Relaxed structures: AlAs0.9375P0.0625/Al0.875Ga0.125As0.125P0.875 on GaAs(001)

Each layer is strained to the substrate's lattice, and an alloy is one quasirandom cell.

Bulk Al0.875Ga0.125As0.125P0.875, strained in its (001) plane (14 Al, 2 As, 2 Ga and 14 P atoms), relaxed in r2SCAN+rVV10:
32
Lattice="7.9917 0 0 0 7.9917 0 0 0 10.6326" pbc="T T T"
Al 4.04 7.991 0.63
Al 3.999 3.998 0.666
Al 7.989 4.036 0.699
Al 7.947 7.951 0.664
P 2.006 4.005 2.002
P 5.986 4.002 2.008
As 2.005 7.982 2
P 5.986 7.984 2.01
Al 5.995 1.999 3.325
Al 5.988 5.992 3.336
Ga 1.998 2.037 3.357
Al 2.003 5.953 3.372
P 4.002 2.005 4.662
P 7.985 2.005 4.667
P 4.003 5.986 4.661
P 7.984 5.987 4.667
Al 0.002 0.001 5.98
Al 4 4.002 5.982
Al 7.987 3.995 5.991
Ga 3.994 7.986 5.969
P 2.005 4.003 7.299
P 5.987 4.002 7.296
P 2.005 7.986 7.301
P 5.987 7.986 7.299
Al 2.042 1.998 8.603
Al 5.951 2.004 8.592
Al 2.003 5.994 8.636
Al 5.989 5.987 8.625
P 4.003 2.006 9.959
As 7.985 2.005 9.954
P 4.002 5.987 9.957
P 7.985 5.986 9.952

A superlattice of the two layers (45 Al, 26 As, 3 Ga and 22 P atoms), relaxed in r2SCAN:
96
Lattice="7.9917 0 0 0 7.9917 0 0 0 32.9162" pbc="T T T"
Al 0.001 0.002 0.688
Al 3.994 0.004 0.697
Al 4.005 3.99 0.714
Al 7.982 3.993 0.705
As 1.994 0.003 2.11
As 5.997 0.004 2.111
As 1.994 3.991 2.115
As 5.997 3.989 2.133
Al 1.992 1.996 3.536
Al 5.999 1.992 3.543
Al 1.996 5.993 3.525
Al 5.995 5.997 3.53
As 3.994 1.995 4.949
As 0.001 5.994 4.948
As 3.994 5.994 4.943
As 0.002 1.995 4.971
Al 0 4.006 6.379
Al 3.996 3.996 6.362
Al 0.001 7.979 6.381
Al 3.995 7.989 6.364
As 2.006 4.005 7.789
As 5.985 4.005 7.789
As 2.006 7.98 7.789
As 5.985 7.98 7.79
Al 2.001 1.996 9.187
Al 5.991 1.997 9.189
Al 2.041 5.994 9.225
Al 5.95 5.993 9.227
As 0.001 1.995 10.601
As 3.994 1.995 10.604
As 0.002 5.995 10.598
P 3.994 5.995 10.601
Al 0.005 3.999 12.01
Al 3.991 4.039 11.972
Al 3.995 7.948 11.979
Al 0.001 7.988 12.018
As 2.008 4.004 13.417
As 5.983 4.004 13.396
As 2.008 7.983 13.42
As 5.983 7.983 13.417
Al 2.008 1.998 14.831
Al 5.984 2.009 14.814
Al 1.999 5.993 14.848
Al 5.992 5.982 14.831
As 7.983 2.01 16.229
As 4.005 2.01 16.251
As 4.004 5.983 16.259
As 7.984 5.983 16.254
Al 4.043 0.004 17.65
Al 7.945 0.008 17.639
Al 3.999 3.993 17.69
Al 7.988 3.989 17.681
As 1.994 0.002 18.997
P 5.998 0.004 19.012
P 1.995 3.995 19.005
P 5.997 3.992 19.012
Al 5.997 2 20.339
Al 6 5.992 20.33
Ga 1.997 2.037 20.369
Al 1.992 5.955 20.363
P 4.003 5.987 21.645
P 4.003 2.006 21.669
P 7.985 2.005 21.679
P 7.985 5.988 21.672
Al 0.002 0 22.986
Al 4 4.007 22.98
Al 7.987 3.997 22.996
Ga 3.994 7.983 22.969
P 2.007 4.006 24.301
P 5.985 4.005 24.298
P 2.006 7.985 24.304
P 5.986 7.986 24.301
Al 2.043 1.999 25.603
Al 5.95 2.005 25.593
Al 2.004 5.995 25.637
Al 5.988 5.989 25.627
P 4.003 2.006 26.96
As 7.986 2.005 26.954
P 4.002 5.988 26.958
P 7.986 5.988 26.952
Al 4 4 28.297
Al 7.989 4.038 28.329
Al 4.039 7.99 28.264
Al 7.947 7.95 28.298
P 2.006 4.008 29.632
P 5.986 4.005 29.636
As 2.006 7.98 29.636
P 5.984 7.983 29.643
Ga 1.999 2.042 30.986
Al 5.992 2.003 30.953
Al 2.006 5.95 31.008
Al 5.985 5.989 30.969
P 4.005 2.006 32.296
P 7.982 2.007 32.291
P 4.005 5.984 32.315
P 7.982 5.984 32.295
